Relaxed surfaces of Y4Cu33 (P-3m1)

Miller indices refer to the conventional cell with roughly a = 5.0 Å, c = 22.8 Å. A slab's termination, or an adsorbate's site, needn't be the most stable one. Unless it was free, the lattice is the bulk crystal's, which may come from another functional.

A (0001) slab (33 Cu and 4 Y atoms), relaxed in r2SCAN with the first 21 atoms held:
37
Lattice="5.0097 0 0 -2.5049 4.3386 0 0 0 36.3579" pbc="T T F"
Cu -1.248 2.172 12.014
Cu 1.248 2.172 12.014
Cu 0 4.333 12.014
Cu 2.505 1.446 14.074
Cu 0 2.892 14.077
Y 0 0 14.361
Cu 2.505 0 16.14
Cu 1.253 2.169 16.14
Cu 3.757 2.169 16.14
Y 0 0 18.217
Cu 2.505 1.446 18.164
Cu 0 2.892 18.164
Cu 2.505 0 20.193
Cu -1.252 2.169 20.193
Cu 1.252 2.169 20.193
Y 0 0 22.168
Cu 2.505 1.446 22.221
Cu 0 2.892 22.221
Cu -1.252 2.17 24.245
Cu 1.252 2.17 24.245
Cu 0 4.338 24.245
Cu 0 2.892 7.744
Cu 1.259 0.727 7.795
Cu 3.751 0.727 7.795
Cu 2.505 2.885 7.795
Cu 0 1.473 9.81
Cu -1.229 3.602 9.81
Cu 1.229 3.602 9.81
Cu 2.505 1.446 9.916
Cu 0 0 11.694
Cu 2.505 1.446 26.249
Cu 0 2.892 26.249
Y 0 0 26.283
Cu 2.505 0 28.276
Cu -1.252 2.169 28.276
Cu 1.252 2.169 28.276
Cu 0 0 28.967

A (0001) slab (33 Cu and 4 Y atoms), relaxed in r2SCAN with the first 20 atoms held:
37
Lattice="5.0097 0 0 -2.5049 4.3386 0 0 0 36.0566" pbc="T T F"
Cu 0 1.477 11.883
Cu -1.225 3.6 11.883
Cu 1.225 3.6 11.883
Cu 2.505 1.446 12.014
Cu 0 0 13.773
Cu -1.248 2.172 14.11
Cu 1.248 2.172 14.11
Cu 0 4.333 14.11
Cu 2.505 1.446 16.17
Cu 0 2.892 16.173
Y 0 0 16.457
Cu 2.505 0 18.236
Cu 1.253 2.169 18.236
Cu 3.757 2.169 18.236
Y 0 0 20.313
Cu 2.505 1.446 20.26
Cu 0 2.892 20.26
Cu 2.505 0 22.288
Cu -1.252 2.169 22.288
Cu 1.252 2.169 22.288
Cu 0 0 7.799
Cu 2.505 0.003 7.784
Cu 1.255 2.168 7.784
Cu 3.755 2.168 7.784
Cu 0 2.892 9.815
Cu 1.259 0.727 9.858
Cu 3.751 0.727 9.858
Cu 2.505 2.885 9.858
Y 0 0 24.318
Cu 2.505 1.446 24.296
Cu 0 2.892 24.296
Cu 2.505 0 26.313
Cu -1.253 2.169 26.313
Cu 1.253 2.169 26.313
Y 0 0 28.176
Cu 2.505 1.446 28.318
Cu 0 2.892 28.318

A (10-10) slab (99 Cu and 12 Y atoms), relaxed in r2SCAN with the first 37 atoms held:
111
Lattice="5.0097 0 0 0 22.8164 0 0 0 27.5824" pbc="T T F"
Cu 1.225 12.411 11.989
Cu 3.784 12.411 11.989
Cu 0 2.028 12.696
Cu 0 6.119 12.696
Cu 0 10.274 12.696
Cu 2.505 10.406 12.727
Cu 0 16.701 12.696
Cu 0 20.788 12.696
Cu 1.252 0 13.419
Cu 3.757 0 13.419
Cu 1.252 4.052 13.419
Cu 3.758 4.052 13.419
Cu 1.257 8.178 13.422
Cu 3.753 8.178 13.422
Cu 1.248 14.638 13.416
Cu 3.762 14.638 13.416
Cu 1.253 18.764 13.419
Cu 3.757 18.764 13.419
Cu 2.505 2.028 14.142
Cu 2.505 6.115 14.142
Cu 0 12.411 14.111
Cu 2.505 12.543 14.142
Cu 2.505 16.698 14.142
Cu 2.505 20.788 14.142
Cu 1.279 10.406 14.85
Cu 3.73 10.406 14.85
Cu 2.505 0 15.588
Y 0 1.975 15.588
Cu 2.505 4.052 15.589
Y 0 5.831 15.588
Cu 2.505 8.178 15.583
Cu 0 8.515 15.588
Cu 0 14.301 15.588
Cu 2.505 14.638 15.594
Y 0 16.985 15.588
Cu 2.505 18.764 15.588
Y 0 20.841 15.588
Cu 1.247 12.409 7.724
Cu 3.763 12.409 7.724
Cu 2.505 10.339 8.338
Cu 0 10.354 8.34
Cu 2.505 2.056 8.557
Cu 2.505 6.205 8.582
Cu 2.505 16.653 8.568
Cu 2.505 20.786 8.557
Cu 1.262 8.288 9.109
Cu 3.748 8.288 9.109
Cu 1.271 14.576 9.091
Cu 3.739 14.576 9.091
Cu 1.292 0.011 9.192
Cu 3.718 0.011 9.192
Cu 1.288 4.106 9.162
Cu 3.721 4.106 9.162
Cu 1.288 18.74 9.162
Cu 3.721 18.74 9.162
Cu 0 2.055 9.638
Cu 0 6.179 9.591
Cu 0 16.668 9.583
Cu 0 20.784 9.64
Cu 2.505 12.434 9.776
Cu 0 12.543 9.817
Cu 1.223 10.409 10.501
Cu 3.787 10.409 10.501
Y 2.505 1.995 11.242
Cu 0 4.062 11.247
Cu 0 8.154 11.245
Cu 0 14.671 11.246
Y 2.505 16.987 11.248
Cu 0 18.762 11.247
Y 2.505 20.83 11.243
Cu 0 0.004 11.26
Y 2.505 5.835 11.254
Cu 2.505 8.521 11.279
Cu 2.505 14.304 11.275
Cu 1.269 12.41 16.34
Cu 3.741 12.41 16.34
Cu 2.505 2.023 17.03
Cu 2.505 6.11 17.035
Cu 2.505 10.254 17.041
Cu 2.505 16.674 17.025
Cu 2.505 20.777 17.027
Cu 0 10.409 17.093
Cu 1.27 4.049 17.76
Cu 3.74 4.049 17.76
Cu 1.25 8.154 17.759
Cu 3.76 8.154 17.759
Cu 1.264 14.587 17.778
Cu 3.746 14.587 17.778
Cu 1.275 18.743 17.761
Cu 3.735 18.743 17.761
Cu 1.27 22.803 17.762
Cu 3.739 22.803 17.762
Cu 0 2.013 18.445
Cu 2.505 12.32 18.434
Cu 0 16.691 18.423
Cu 0 20.77 18.448
Cu 0 6.107 18.477
Cu 0 12.529 18.611
Cu 1.218 10.404 19.216
Cu 3.792 10.404 19.216
Y 2.505 1.953 19.837
Cu 0 4.017 19.842
Y 2.505 16.846 19.824
Cu 0 18.742 19.836
Y 2.505 20.791 19.831
Cu 0 22.796 19.843
Y 2.505 5.831 19.857
Cu 0 8.228 19.856
Cu 2.505 8.545 19.912
Cu 2.505 14.097 19.931
Cu 0 14.727 19.881
